Relaxed structures from a DFT study of N at the Σ11 (332)[1-10] symmetric tilt grain boundary in bcc Mo

They can include metastable forms and reference structures, such as a clean host or a free molecule. Learned potentials proposed many of the starting structures, and made any amorphous part.

A periodic cell (Mo152N), relaxed in r2SCAN with the first 24 atoms held:
153
Lattice="8.9117 5.225 0 -8.9117 5.225 0 0 0 25.9668" pbc="T T T"
Mo 0 1.098 0.653
Mo -4.456 6.323 0.653
Mo 0 6.323 0.653
Mo 4.456 6.323 0.653
Mo -6.684 4.911 0.96
Mo -2.228 4.911 0.96
Mo 2.228 4.911 0.96
Mo 6.684 4.911 0.96
Mo -4.456 3.46 1.868
Mo 0 3.46 1.868
Mo 4.456 3.46 1.868
Mo 0 8.685 1.868
Mo 0 0.848 24.099
Mo -4.456 6.073 24.099
Mo 0 6.073 24.099
Mo 4.456 6.073 24.099
Mo -2.228 2.299 25.007
Mo 2.228 2.299 25.007
Mo -2.228 7.524 25.007
Mo 2.228 7.524 25.007
Mo -4.456 3.711 25.314
Mo 0 3.711 25.314
Mo 4.456 3.711 25.314
Mo 0 8.936 25.314
Mo -2.227 2.032 2.45
Mo 2.228 2.032 2.451
Mo -2.228 7.257 2.451
Mo 2.228 7.256 2.452
Mo 0.003 0.589 3.146
Mo -4.454 5.815 3.145
Mo 0.002 5.814 3.145
Mo 4.459 5.814 3.144
Mo -6.681 4.407 3.78
Mo -2.225 4.406 3.78
Mo 2.231 4.406 3.78
Mo 6.686 4.406 3.78
Mo -4.451 2.976 4.487
Mo 0.004 2.976 4.488
Mo 4.46 2.975 4.488
Mo 0.002 8.2 4.489
Mo -2.221 1.554 5.134
Mo 2.235 1.554 5.135
Mo -2.223 6.778 5.133
Mo 2.235 6.779 5.132
Mo 0.007 0.126 5.813
Mo -4.451 5.35 5.812
Mo 0.007 5.35 5.813
Mo 4.463 5.35 5.812
Mo -6.676 3.924 6.483
Mo -2.22 3.925 6.483
Mo 2.236 3.925 6.483
Mo 6.692 3.925 6.482
Mo 0.008 7.726 7.149
Mo 0.012 2.5 7.154
Mo -4.446 7.724 7.156
Mo 4.468 7.724 7.152
Mo -6.673 6.3 7.835
Mo -2.221 6.297 7.83
Mo 2.239 6.296 7.833
Mo 6.696 6.296 7.829
Mo -4.441 4.875 8.48
Mo 0.013 4.874 8.478
Mo 4.47 4.874 8.48
Mo 0.012 10.103 8.477
Mo -2.209 3.442 9.183
Mo 2.241 3.44 9.188
Mo -2.217 8.666 9.185
Mo 2.249 8.674 9.176
Mo 0.019 2.033 9.826
Mo -4.447 7.261 9.83
Mo 0.012 7.259 9.81
Mo 4.479 7.261 9.812
Mo -6.662 5.813 10.526
Mo -2.211 5.818 10.511
Mo 2.241 5.814 10.506
Mo 6.698 5.818 10.515
Mo -4.419 4.399 11.11
Mo 0.017 4.385 11.104
Mo 4.468 4.396 11.103
Mo -0.003 9.619 11.101
Mo 2.279 8.178 11.917
Mo -2.202 2.941 12.011
Mo 2.238 2.953 12.041
Mo -2.214 8.17 11.991
Mo 0.013 1.52 12.328
Mo -0.023 6.722 12.317
Mo -4.432 6.766 12.332
Mo 4.497 6.758 12.325
Mo -4.472 4.129 13.639
Mo -0.001 4.132 13.638
Mo 4.455 4.137 13.625
Mo 0.101 9.335 13.636
N 1.357 7.575 13.672
Mo -2.242 5.52 13.928
Mo 6.709 5.52 13.936
Mo -6.647 5.637 13.964
Mo 2.234 5.624 13.953
Mo 0.008 1.75 14.842
Mo -4.449 6.994 14.856
Mo 4.514 6.977 14.86
Mo -0.141 6.919 14.956
Mo -2.226 3.187 15.436
Mo 2.23 3.194 15.436
Mo -2.233 8.424 15.434
Mo 2.23 8.389 15.408
Mo -4.461 4.631 16.138
Mo 4.448 4.634 16.134
Mo -0.008 9.858 16.144
Mo -0.008 4.607 16.156
Mo -6.685 6.035 16.777
Mo -2.262 6.031 16.813
Mo 2.22 6.035 16.781
Mo 6.688 6.042 16.778
Mo 0 2.242 17.479
Mo -4.461 7.476 17.481
Mo -0.006 7.479 17.505
Mo 4.45 7.475 17.477
Mo -2.236 3.669 18.139
Mo 2.225 3.668 18.136
Mo -2.235 8.9 18.134
Mo 2.226 8.894 18.134
Mo -4.467 5.096 18.815
Mo -0.002 5.095 18.814
Mo 4.451 5.102 18.807
Mo -0.001 10.327 18.813
Mo -6.687 6.528 19.48
Mo -2.238 6.526 19.49
Mo 2.226 6.527 19.486
Mo 6.679 6.526 19.48
Mo -4.458 2.727 20.154
Mo -0.003 2.727 20.155
Mo 4.451 2.729 20.155
Mo -0.007 7.952 20.159
Mo -6.688 4.156 20.832
Mo -2.231 4.156 20.831
Mo 2.227 4.158 20.83
Mo 6.68 4.159 20.83
Mo -0.003 0.356 21.479
Mo -4.462 5.58 21.479
Mo -0.003 5.581 21.481
Mo 4.453 5.581 21.48
Mo -2.229 1.788 22.187
Mo 2.228 1.787 22.186
Mo -2.231 7.011 22.189
Mo 2.227 7.013 22.186
Mo -4.457 3.197 22.82
Mo -0.002 3.197 22.821
Mo 4.454 3.197 22.82
Mo -0.004 8.423 22.819
Mo -6.685 4.643 23.519
Mo -2.23 4.642 23.517
Mo 2.227 4.642 23.517
Mo 6.683 4.643 23.517

A periodic cell (Mo152N), relaxed in r2SCAN with the first 24 atoms held:
153
Lattice="8.9117 5.225 0 -8.9117 5.225 0 0 0 25.9668" pbc="T T T"
Mo 0 1.098 0.653
Mo -4.456 6.323 0.653
Mo 0 6.323 0.653
Mo 4.456 6.323 0.653
Mo -6.684 4.911 0.96
Mo -2.228 4.911 0.96
Mo 2.228 4.911 0.96
Mo 6.684 4.911 0.96
Mo -4.456 3.46 1.868
Mo 0 3.46 1.868
Mo 4.456 3.46 1.868
Mo 0 8.685 1.868
Mo 0 0.848 24.099
Mo -4.456 6.073 24.099
Mo 0 6.073 24.099
Mo 4.456 6.073 24.099
Mo -2.228 2.299 25.007
Mo 2.228 2.299 25.007
Mo -2.228 7.524 25.007
Mo 2.228 7.524 25.007
Mo -4.456 3.711 25.314
Mo 0 3.711 25.314
Mo 4.456 3.711 25.314
Mo 0 8.936 25.314
Mo 2.227 2.033 2.447
Mo 2.227 7.258 2.448
Mo -2.229 2.033 2.45
Mo -2.229 7.258 2.451
Mo 0.001 0.59 3.143
Mo -4.457 5.815 3.143
Mo 0.001 5.815 3.143
Mo 4.456 5.815 3.143
Mo -6.684 4.409 3.777
Mo -2.228 4.408 3.778
Mo 2.228 4.408 3.778
Mo 6.684 4.409 3.778
Mo -4.457 2.976 4.485
Mo 0.001 2.977 4.485
Mo 4.455 2.978 4.485
Mo 0 8.203 4.485
Mo -2.226 1.555 5.13
Mo 2.23 1.557 5.131
Mo -2.226 6.782 5.129
Mo 2.23 6.781 5.131
Mo 0.001 0.127 5.81
Mo -4.454 5.353 5.809
Mo 0 5.354 5.81
Mo 4.456 5.352 5.81
Mo -6.683 3.928 6.478
Mo -2.226 3.928 6.474
Mo 2.232 3.928 6.478
Mo 6.686 3.928 6.481
Mo 0.005 2.505 7.148
Mo 4.458 7.73 7.148
Mo -4.451 7.729 7.152
Mo 0.003 7.729 7.152
Mo -6.681 6.3 7.824
Mo -2.226 6.303 7.83
Mo 2.229 6.301 7.825
Mo 6.686 6.301 7.826
Mo -4.458 4.882 8.472
Mo 0.011 4.882 8.472
Mo 4.456 4.88 8.477
Mo 0.01 10.105 8.477
Mo 2.237 3.445 9.181
Mo -2.223 3.452 9.171
Mo -2.223 8.681 9.182
Mo 2.23 8.669 9.181
Mo 0.011 2.038 9.81
Mo -4.458 7.271 9.82
Mo 0.011 7.271 9.819
Mo 4.453 7.263 9.812
Mo -6.682 5.826 10.52
Mo -2.222 5.826 10.482
Mo 2.238 5.824 10.519
Mo 6.69 5.821 10.492
Mo -4.491 4.412 11.095
Mo 0.045 4.412 11.095
Mo 4.449 4.404 11.111
Mo 0.02 9.627 11.111
Mo -2.225 2.972 11.88
Mo -2.223 8.2 11.928
Mo 2.216 2.95 12.009
Mo 2.246 8.177 12.011
Mo 0.004 1.53 12.329
Mo -4.45 6.756 12.339
Mo 0.003 6.757 12.339
Mo 4.46 6.753 12.331
N -2.226 4.011 13.636
Mo -4.299 4.074 13.647
Mo -0.155 4.075 13.646
Mo 4.469 4.102 13.626
Mo -0.016 9.329 13.625
Mo -2.226 5.992 13.819
Mo -6.658 5.476 13.894
Mo 2.208 5.481 13.898
Mo 6.685 5.519 13.964
Mo 0.028 1.7 14.876
Mo 4.429 6.925 14.878
Mo -4.518 6.973 14.88
Mo 0.064 6.974 14.88
Mo 2.199 3.182 15.416
Mo 2.258 8.408 15.415
Mo -2.227 3.168 15.495
Mo -2.229 8.42 15.457
Mo 4.443 4.613 16.144
Mo 0.015 9.838 16.144
Mo -4.473 4.635 16.168
Mo 0.016 4.635 16.167
Mo -6.694 6.03 16.79
Mo -2.228 6.04 16.801
Mo 2.236 6.027 16.79
Mo 6.684 6.03 16.792
Mo 0.003 2.239 17.494
Mo -4.461 7.475 17.487
Mo 0.008 7.475 17.485
Mo 4.454 7.465 17.494
Mo 2.225 3.663 18.134
Mo -2.228 8.894 18.14
Mo 2.23 8.888 18.134
Mo -2.229 3.673 18.153
Mo -4.459 5.097 18.821
Mo 0.003 5.097 18.821
Mo 4.458 5.094 18.812
Mo -0.002 10.319 18.813
Mo -6.685 6.52 19.488
Mo -2.228 6.527 19.483
Mo 2.227 6.521 19.488
Mo 6.684 6.522 19.488
Mo -4.459 2.724 20.16
Mo 0.003 2.724 20.159
Mo 4.453 2.725 20.158
Mo 0.001 7.95 20.157
Mo -6.685 4.155 20.833
Mo -2.228 4.154 20.838
Mo 2.229 4.154 20.833
Mo 6.683 4.155 20.834
Mo -0.001 0.353 21.483
Mo -4.455 5.58 21.482
Mo -0.004 5.579 21.481
Mo 4.455 5.578 21.483
Mo -2.227 1.786 22.187
Mo 2.228 1.785 22.19
Mo -2.227 7.012 22.188
Mo 2.228 7.01 22.19
Mo -4.459 3.196 22.823
Mo 0.001 3.196 22.823
Mo 4.454 3.196 22.822
Mo 0 8.421 22.822
Mo -6.684 4.64 23.52
Mo -2.229 4.641 23.52
Mo 2.228 4.641 23.519
Mo 6.683 4.641 23.521

A periodic cell (Mo152N), relaxed in r2SCAN with the first 24 atoms held:
153
Lattice="8.9117 5.225 0 -8.9117 5.225 0 0 0 25.9668" pbc="T T T"
Mo 0 1.098 0.653
Mo -4.456 6.323 0.653
Mo 0 6.323 0.653
Mo 4.456 6.323 0.653
Mo -6.684 4.911 0.96
Mo -2.228 4.911 0.96
Mo 2.228 4.911 0.96
Mo 6.684 4.911 0.96
Mo -4.456 3.46 1.868
Mo 0 3.46 1.868
Mo 4.456 3.46 1.868
Mo 0 8.685 1.868
Mo 0 0.848 24.099
Mo -4.456 6.073 24.099
Mo 0 6.073 24.099
Mo 4.456 6.073 24.099
Mo -2.228 2.299 25.007
Mo 2.228 2.299 25.007
Mo -2.228 7.524 25.007
Mo 2.228 7.524 25.007
Mo -4.456 3.711 25.314
Mo 0 3.711 25.314
Mo 4.456 3.711 25.314
Mo 0 8.936 25.314
Mo -2.232 2.009 2.44
Mo 2.225 2.012 2.448
Mo -2.23 7.235 2.443
Mo 2.227 7.237 2.447
Mo -0.003 0.566 3.147
Mo -4.458 5.79 3.148
Mo 4.45 5.789 3.149
Mo -0.001 5.791 3.151
Mo -6.683 4.372 3.782
Mo -2.23 4.373 3.782
Mo 2.224 4.372 3.778
Mo 6.681 4.37 3.781
Mo -4.459 2.935 4.485
Mo -0.008 2.933 4.481
Mo 4.452 2.933 4.487
Mo -0.007 8.158 4.485
Mo -2.238 1.501 5.131
Mo 2.23 1.504 5.136
Mo -2.231 6.725 5.14
Mo 2.227 6.727 5.144
Mo -0.001 0.06 5.807
Mo -4.461 5.294 5.816
Mo 0.002 5.294 5.811
Mo 4.439 5.287 5.807
Mo -2.237 3.864 6.485
Mo 2.227 3.854 6.491
Mo -2.236 9.082 6.481
Mo 2.225 9.081 6.483
Mo -0.008 2.431 7.123
Mo -0.001 7.641 7.154
Mo -4.457 7.654 7.158
Mo 4.452 7.655 7.157
Mo -6.688 6.207 7.84
Mo -2.221 6.213 7.839
Mo 2.227 6.208 7.85
Mo 6.641 6.202 7.8
Mo -4.463 4.795 8.49
Mo -0.006 4.789 8.481
Mo 4.451 4.793 8.49
Mo -0.006 9.988 8.462
Mo 2.235 3.32 9.233
Mo -2.242 3.364 9.196
Mo -2.216 8.577 9.195
Mo 2.228 8.57 9.185
Mo -0.164 1.85 9.672
Mo 0 7.141 9.827
Mo -4.384 7.15 9.793
Mo 4.468 7.167 9.818
Mo -2.199 5.669 10.621
Mo 6.666 5.671 10.617
Mo -6.665 5.795 10.582
Mo 2.251 5.755 10.583
N 1.348 2.454 10.948
Mo 0.079 4.222 11.02
Mo -4.459 4.264 11.048
Mo 4.455 4.256 11.02
Mo 0.004 9.476 11.024
Mo 2.236 8.147 12.111
Mo 0.005 1.475 12.283
Mo -4.433 6.722 12.301
Mo 0.034 6.709 12.321
Mo 4.452 6.721 12.323
Mo -2.229 2.869 12.595
Mo -2.192 8.084 12.554
Mo 2.292 2.898 12.723
Mo -4.424 4.278 13.587
Mo -0.004 4.28 13.577
Mo 4.495 4.276 13.571
Mo -0.002 9.508 13.568
Mo -6.674 5.672 14.071
Mo -2.213 5.715 14.089
Mo 2.252 5.707 14.068
Mo 6.701 5.717 14.081
Mo 0.013 1.911 14.815
Mo -4.434 7.136 14.827
Mo 0.017 7.142 14.818
Mo 4.463 7.141 14.818
Mo 2.238 8.536 15.43
Mo -2.21 3.31 15.458
Mo 2.248 3.312 15.467
Mo -2.214 8.54 15.456
Mo -4.444 4.745 16.147
Mo 0.011 4.748 16.149
Mo 4.469 4.745 16.148
Mo 0.012 9.971 16.142
Mo -6.675 6.148 16.787
Mo -2.215 6.153 16.794
Mo 2.237 6.155 16.793
Mo 6.692 6.154 16.791
Mo 0.009 2.351 17.485
Mo -4.447 7.575 17.483
Mo 0.011 7.577 17.478
Mo 4.463 7.575 17.478
Mo -2.219 3.764 18.143
Mo 2.234 3.766 18.141
Mo -2.221 8.989 18.142
Mo 2.235 8.991 18.139
Mo -4.449 5.184 18.815
Mo 0.005 5.187 18.818
Mo 4.463 5.186 18.818
Mo 0.007 10.409 18.813
Mo -2.225 1.379 19.49
Mo 2.233 1.377 19.491
Mo -2.222 6.606 19.49
Mo 2.233 6.606 19.486
Mo -4.455 2.793 20.154
Mo 0.004 2.792 20.153
Mo 4.46 2.792 20.155
Mo 0.006 8.019 20.154
Mo -6.68 4.215 20.834
Mo -2.225 4.216 20.835
Mo 2.232 4.214 20.832
Mo 6.687 4.216 20.835
Mo 0.001 0.401 21.481
Mo -4.454 5.626 21.481
Mo 0.001 5.626 21.481
Mo 4.457 5.627 21.481
Mo -2.226 1.827 22.186
Mo 2.229 1.826 22.187
Mo -2.226 7.052 22.188
Mo 2.23 7.05 22.187
Mo -4.456 3.224 22.822
Mo 0.002 3.223 22.823
Mo 4.456 3.224 22.823
Mo 0.001 8.449 22.822
Mo -6.684 4.664 23.515
Mo -2.228 4.664 23.517
Mo 2.228 4.664 23.518
Mo 6.683 4.665 23.517

A periodic cell (Mo152N), relaxed in r2SCAN with the first 24 atoms held:
153
Lattice="8.9117 5.225 0 -8.9117 5.225 0 0 0 25.9668" pbc="T T T"
Mo 0 1.098 0.653
Mo -4.456 6.323 0.653
Mo 0 6.323 0.653
Mo 4.456 6.323 0.653
Mo -6.684 4.911 0.96
Mo -2.228 4.911 0.96
Mo 2.228 4.911 0.96
Mo 6.684 4.911 0.96
Mo -4.456 3.46 1.868
Mo 0 3.46 1.868
Mo 4.456 3.46 1.868
Mo 0 8.685 1.868
Mo 0 0.848 24.099
Mo -4.456 6.073 24.099
Mo 0 6.073 24.099
Mo 4.456 6.073 24.099
Mo -2.228 2.299 25.007
Mo 2.228 2.299 25.007
Mo -2.228 7.524 25.007
Mo 2.228 7.524 25.007
Mo -4.456 3.711 25.314
Mo 0 3.711 25.314
Mo 4.456 3.711 25.314
Mo 0 8.936 25.314
Mo -2.229 2.003 2.44
Mo 2.227 2.004 2.444
Mo -2.229 7.226 2.439
Mo 2.227 7.232 2.443
Mo -0.002 0.558 3.15
Mo -4.455 5.783 3.149
Mo 0.001 5.785 3.15
Mo 4.454 5.784 3.151
Mo -6.683 4.361 3.782
Mo -2.228 4.361 3.782
Mo 2.228 4.363 3.779
Mo 6.686 4.361 3.782
Mo -4.454 2.921 4.484
Mo -0.004 2.921 4.481
Mo 4.458 2.922 4.481
Mo -0.004 8.146 4.482
Mo -2.228 1.485 5.139
Mo 2.23 1.485 5.137
Mo -2.227 6.71 5.139
Mo 2.23 6.718 5.142
Mo 0.002 0.048 5.814
Mo -4.456 5.273 5.813
Mo 0 5.277 5.807
Mo 4.457 5.276 5.807
Mo -2.223 3.837 6.486
Mo 2.228 3.847 6.467
Mo -2.232 9.062 6.486
Mo 2.227 9.065 6.48
Mo 0.002 2.401 7.141
Mo -4.454 7.626 7.141
Mo -0.003 7.634 7.152
Mo 4.465 7.634 7.153
Mo -6.682 6.181 7.834
Mo -2.233 6.183 7.834
Mo 2.229 6.197 7.835
Mo 6.689 6.183 7.834
Mo -4.441 4.755 8.482
Mo -0.009 4.777 8.467
Mo 4.469 4.778 8.467
Mo -0.012 9.98 8.483
Mo 2.229 3.297 9.131
Mo -2.195 3.324 9.208
Mo -2.256 8.546 9.207
Mo 2.23 8.579 9.181
Mo -0.039 1.824 9.772
Mo -4.415 7.049 9.772
Mo -0.063 7.114 9.781
Mo 4.522 7.116 9.78
Mo -6.683 5.624 10.627
Mo -2.204 5.593 10.672
Mo 6.664 5.595 10.673
Mo 2.231 6 10.677
N 2.23 4.034 11.02
Mo 0.148 4.138 11.003
Mo 4.311 4.138 11
Mo -4.452 4.19 11.014
Mo -0.001 9.413 11.014
Mo 0.015 1.48 12.304
Mo -4.464 6.706 12.303
Mo 0.022 6.705 12.296
Mo 4.441 6.709 12.295
Mo -2.22 2.868 12.561
Mo -2.223 8.092 12.559
Mo 2.233 2.908 12.727
Mo 2.234 8.122 12.664
Mo -4.444 4.301 13.548
Mo 0.004 9.526 13.549
Mo -0.038 4.308 13.566
Mo 4.506 4.309 13.561
Mo -6.677 5.716 14.132
Mo -2.229 5.724 14.096
Mo 2.235 5.726 14.136
Mo 6.696 5.722 14.095
Mo -0.002 1.927 14.819
Mo -4.442 7.152 14.818
Mo -0.001 7.159 14.809
Mo 4.469 7.159 14.809
Mo -2.228 3.323 15.452
Mo 2.235 3.333 15.462
Mo -2.216 8.549 15.451
Mo 2.235 8.559 15.455
Mo -4.446 4.753 16.152
Mo -0.001 4.756 16.155
Mo 4.469 4.756 16.153
Mo 0.001 9.978 16.152
Mo -6.679 6.163 16.799
Mo -2.223 6.162 16.8
Mo 2.233 6.164 16.795
Mo 6.688 6.163 16.799
Mo 0.004 2.36 17.484
Mo -4.449 7.585 17.484
Mo 0.004 7.585 17.481
Mo 4.46 7.584 17.481
Mo -2.226 3.771 18.146
Mo 2.232 3.772 18.15
Mo -2.223 8.995 18.147
Mo 2.232 8.995 18.145
Mo -4.453 5.191 18.819
Mo 0.004 5.193 18.82
Mo 4.459 5.193 18.819
Mo 0.003 10.416 18.819
Mo -2.226 1.385 19.493
Mo 2.23 1.385 19.494
Mo -2.226 6.61 19.493
Mo 2.23 6.611 19.495
Mo -4.454 2.797 20.157
Mo 0 2.796 20.157
Mo 4.458 2.796 20.157
Mo 0.002 8.023 20.157
Mo -6.682 4.22 20.837
Mo -2.227 4.219 20.837
Mo 2.229 4.219 20.836
Mo 6.685 4.219 20.837
Mo -0.001 0.404 21.486
Mo -4.455 5.629 21.486
Mo -0.001 5.628 21.485
Mo 4.456 5.628 21.485
Mo -2.228 1.829 22.189
Mo 2.229 1.829 22.188
Mo -2.227 7.054 22.189
Mo 2.229 7.054 22.188
Mo -4.456 3.226 22.825
Mo 0 3.226 22.824
Mo 4.456 3.226 22.824
Mo 0.001 8.451 22.824
Mo -6.684 4.665 23.518
Mo -2.228 4.665 23.519
Mo 2.227 4.665 23.519
Mo 6.684 4.665 23.519

A periodic cell (Mo152N), relaxed in r2SCAN with the first 24 atoms held:
153
Lattice="8.9117 5.225 0 -8.9117 5.225 0 0 0 25.9668" pbc="T T T"
Mo 0 1.098 0.653
Mo -4.456 6.323 0.653
Mo 0 6.323 0.653
Mo 4.456 6.323 0.653
Mo -6.684 4.911 0.96
Mo -2.228 4.911 0.96
Mo 2.228 4.911 0.96
Mo 6.684 4.911 0.96
Mo -4.456 3.46 1.868
Mo 0 3.46 1.868
Mo 4.456 3.46 1.868
Mo 0 8.685 1.868
Mo 0 0.848 24.099
Mo -4.456 6.073 24.099
Mo 0 6.073 24.099
Mo 4.456 6.073 24.099
Mo -2.228 2.299 25.007
Mo 2.228 2.299 25.007
Mo -2.228 7.524 25.007
Mo 2.228 7.524 25.007
Mo -4.456 3.711 25.314
Mo 0 3.711 25.314
Mo 4.456 3.711 25.314
Mo 0 8.936 25.314
Mo -2.229 1.998 2.444
Mo 2.227 2.004 2.445
Mo -2.228 7.223 2.445
Mo 2.227 7.224 2.438
Mo -0.001 0.55 3.148
Mo -4.455 5.775 3.149
Mo -0.003 5.775 3.15
Mo 4.457 5.776 3.151
Mo -6.682 4.348 3.783
Mo -2.228 4.349 3.787
Mo 6.685 4.348 3.787
Mo 2.228 4.357 3.78
Mo -4.456 2.906 4.48
Mo -0.003 2.909 4.48
Mo 4.456 2.909 4.48
Mo -0.003 8.132 4.481
Mo -2.223 1.469 5.143
Mo 2.228 1.473 5.119
Mo -2.231 6.694 5.143
Mo 2.228 6.698 5.137
Mo 0.003 0.029 5.811
Mo -4.458 5.255 5.812
Mo -0.007 5.261 5.82
Mo 4.463 5.261 5.82
Mo -2.229 3.813 6.487
Mo 2.228 3.823 6.472
Mo -2.228 9.037 6.489
Mo 2.228 9.037 6.478
Mo -0.003 2.385 7.137
Mo -4.45 7.61 7.136
Mo -0.012 7.595 7.15
Mo 4.471 7.594 7.149
Mo -6.686 6.132 7.82
Mo 2.228 6.209 7.831
Mo -2.253 6.161 7.871
Mo 6.71 6.161 7.868
Mo -4.429 4.679 8.452
Mo -0.022 4.742 8.483
Mo 4.479 4.743 8.484
Mo -0.026 9.904 8.453
Mo 2.229 3.472 9.133
Mo -2.211 3.267 9.222
Mo -2.244 8.492 9.222
Mo 2.228 8.499 9.205
N 2.227 1.531 9.775
Mo 0.136 1.763 9.766
Mo -4.595 6.988 9.759
Mo -0.013 7.031 9.775
Mo 4.469 7.031 9.773
Mo -2.236 5.574 10.675
Mo 2.23 5.606 10.689
Mo 6.696 5.576 10.671
Mo -4.449 4.125 10.969
Mo 0.019 4.147 11.009
Mo 4.439 4.149 11.013
Mo -0.004 9.35 10.97
Mo -6.681 5.482 11.382
Mo -0.017 1.54 12.312
Mo -0.003 6.738 12.302
Mo 4.471 6.738 12.3
Mo -4.426 6.769 12.305
Mo -2.231 2.926 12.634
Mo -2.209 8.153 12.643
Mo 2.235 8.121 12.683
Mo 2.236 3.005 12.751
Mo -4.459 4.352 13.51
Mo -0.006 4.357 13.535
Mo 4.48 4.357 13.536
Mo 0.019 9.575 13.513
Mo -6.675 5.764 14.145
Mo -2.228 5.759 14.108
Mo 2.236 5.776 14.117
Mo 6.7 5.76 14.109
Mo -0.003 1.967 14.826
Mo -4.438 7.191 14.825
Mo 0.006 7.194 14.812
Mo 4.466 7.194 14.809
Mo -2.227 3.366 15.453
Mo 2.236 3.366 15.456
Mo -2.214 8.59 15.454
Mo 2.236 8.587 15.456
Mo -4.449 4.787 16.149
Mo 0.004 4.788 16.15
Mo 4.467 4.788 16.15
Mo 0.009 10.012 16.15
Mo -6.678 6.195 16.81
Mo -2.221 6.195 16.802
Mo 2.235 6.194 16.803
Mo 6.689 6.195 16.802
Mo 0.005 2.391 17.489
Mo -4.449 7.616 17.488
Mo 0.007 7.612 17.483
Mo 4.461 7.612 17.482
Mo -2.224 3.799 18.146
Mo 2.233 3.803 18.148
Mo -2.223 9.023 18.146
Mo 2.233 9.022 18.149
Mo -4.449 5.214 18.817
Mo 0.004 5.217 18.82
Mo 4.46 5.217 18.82
Mo 0.001 10.439 18.817
Mo -2.226 1.406 19.495
Mo 2.231 1.406 19.494
Mo -2.225 6.631 19.495
Mo 2.231 6.634 19.497
Mo -4.453 2.815 20.157
Mo 0.001 2.815 20.157
Mo 4.46 2.814 20.157
Mo 0.002 8.04 20.157
Mo -6.682 4.237 20.837
Mo -2.226 4.235 20.837
Mo 2.23 4.235 20.836
Mo 6.685 4.235 20.837
Mo 0.001 0.418 21.486
Mo -4.456 5.642 21.487
Mo 0 5.643 21.486
Mo 4.456 5.643 21.486
Mo -2.227 1.84 22.189
Mo 2.228 1.841 22.19
Mo -2.227 7.065 22.189
Mo 2.228 7.065 22.189
Mo -4.456 3.234 22.825
Mo 0.001 3.234 22.825
Mo 4.455 3.234 22.825
Mo 0 8.458 22.825
Mo -6.684 4.67 23.52
Mo -2.228 4.67 23.517
Mo 2.228 4.671 23.519
Mo 6.684 4.67 23.519
